Relaxed structures from a DFT study of a free-standing 1.84 nm thick (110) film of CuAl2 (I4/mcm); 17 atomic layers, both faces Al-terminated and cut 1.35 Å above the next Al layer, with 4.9 H atoms/nm² adsorbed in an ordered layer on the top face

They can include metastable forms, forms that only their symmetry keeps from distorting, and reference structures, such as a clean host or a free molecule. Many lattices were held, and may come from another functional.

A film (18 Al, 8 Cu and 1 H atoms), relaxed in PBEsol:
27
Lattice="4.7938 0 0 2.3969 4.2391 0 0 0 32" pbc="T T F"
Al 4.792 0.727 7.517
Al 4.808 3.474 7.516
Al 2.4 2.101 8.754
Cu 3.599 4.219 9.672
Cu 5.996 4.222 9.678
Al 4.799 2.101 10.384
Al 2.395 0.753 11.786
Al 2.392 3.443 11.784
Al 4.784 2.097 13.109
Cu 3.584 4.22 13.904
Cu 5.981 4.214 13.908
Al 2.388 2.097 14.674
Al 4.761 0.748 16.032
Al 4.768 3.443 16.031
Al 2.345 2.097 17.375
Cu 3.541 4.211 18.16
Cu 5.937 4.222 18.151
Al 4.741 2.097 18.929
Al 2.314 0.758 20.274
Al 2.293 3.452 20.278
Al 4.663 2.115 21.61
Cu 3.467 4.237 22.404
Cu 5.865 4.229 22.412
Al 2.268 2.114 23.167
Al 4.676 0.794 24.52
Al 4.639 3.447 24.521
H 5.861 4.231 25.567

A film (18 Al, 8 Cu and 1 H atoms), relaxed in PBEsol:
27
Lattice="4.7938 0 0 2.3969 4.2391 0 0 0 32" pbc="T T F"
Al 4.785 0.757 7.476
Al 4.785 3.498 7.476
Al 2.388 2.127 8.718
Cu 1.189 0.008 9.631
Cu 3.586 0.008 9.629
Al 4.785 2.127 10.341
Al 2.385 0.786 11.733
Al 2.385 3.471 11.734
Al 4.778 2.129 13.059
Cu 1.181 0.011 13.852
Cu 3.578 0.009 13.853
Al 2.381 2.129 14.605
Al 4.763 0.786 15.971
Al 4.763 3.473 15.971
Al 2.35 2.13 17.308
Cu 1.152 0.008 18.089
Cu 3.549 0.013 18.088
Al 4.748 2.13 18.855
Al 2.339 0.785 20.196
Al 2.339 3.476 20.196
Al 4.726 2.13 21.552
Cu 1.13 0.012 22.322
Cu 3.527 0.009 22.323
Al 2.33 2.131 22.933
Al 4.723 0.53 24.505
Al 4.723 3.732 24.507
H 4.716 2.131 25.172

A film (18 Al, 8 Cu and 1 H atoms), relaxed in PBEsol:
27
Lattice="4.7938 0 0 2.3969 4.2391 0 0 0 32" pbc="T T F"
Al 4.799 0.756 7.49
Al 4.784 3.503 7.492
Al 2.395 2.134 8.731
Cu 3.592 0.016 9.647
Cu 1.195 0.015 9.651
Al 4.792 2.134 10.357
Al 2.388 0.797 11.754
Al 2.391 3.487 11.76
Al 4.782 2.151 13.08
Cu 1.186 0.033 13.877
Cu 3.583 0.033 13.874
Al 2.385 2.153 14.643
Al 4.782 0.822 15.994
Al 4.774 3.517 16.006
Al 2.379 2.187 17.343
Cu 1.181 0.072 18.118
Cu 3.579 0.069 18.127
Al 4.774 2.193 18.896
Al 2.377 0.868 20.234
Al 2.398 3.562 20.249
Al 4.79 2.234 21.576
Cu 1.196 0.114 22.375
Cu 3.593 0.116 22.368
Al 2.395 2.236 23.128
Al 4.777 0.921 24.479
Al 4.814 3.573 24.484
H 1.206 0.133 25.528

A film (18 Al, 8 Cu and 1 H atoms), relaxed in r2SCAN:
27
Lattice="4.7938 0 0 2.3969 4.2391 0 0 0 32" pbc="T T F"
Al 4.786 0.774 7.514
Al 4.77 3.507 7.514
Al 2.381 2.14 8.761
Cu 1.183 0.021 9.66
Cu 3.58 0.021 9.655
Al 4.778 2.14 10.358
Al 2.381 0.795 11.766
Al 2.381 3.486 11.766
Al 4.778 2.14 13.095
Cu 1.183 0.021 13.883
Cu 3.58 0.021 13.878
Al 2.381 2.14 14.639
Al 4.781 0.794 16.001
Al 4.775 3.487 16.001
Al 2.381 2.14 17.348
Cu 1.183 0.021 18.116
Cu 3.58 0.021 18.124
Al 4.778 2.14 18.874
Al 2.373 0.79 20.232
Al 2.389 3.491 20.232
Al 4.778 2.14 21.555
Cu 1.183 0.021 22.359
Cu 3.58 0.021 22.363
Al 2.381 2.14 23.049
Al 4.769 0.819 24.46
Al 4.787 3.462 24.46
H 1.183 0.021 25.492
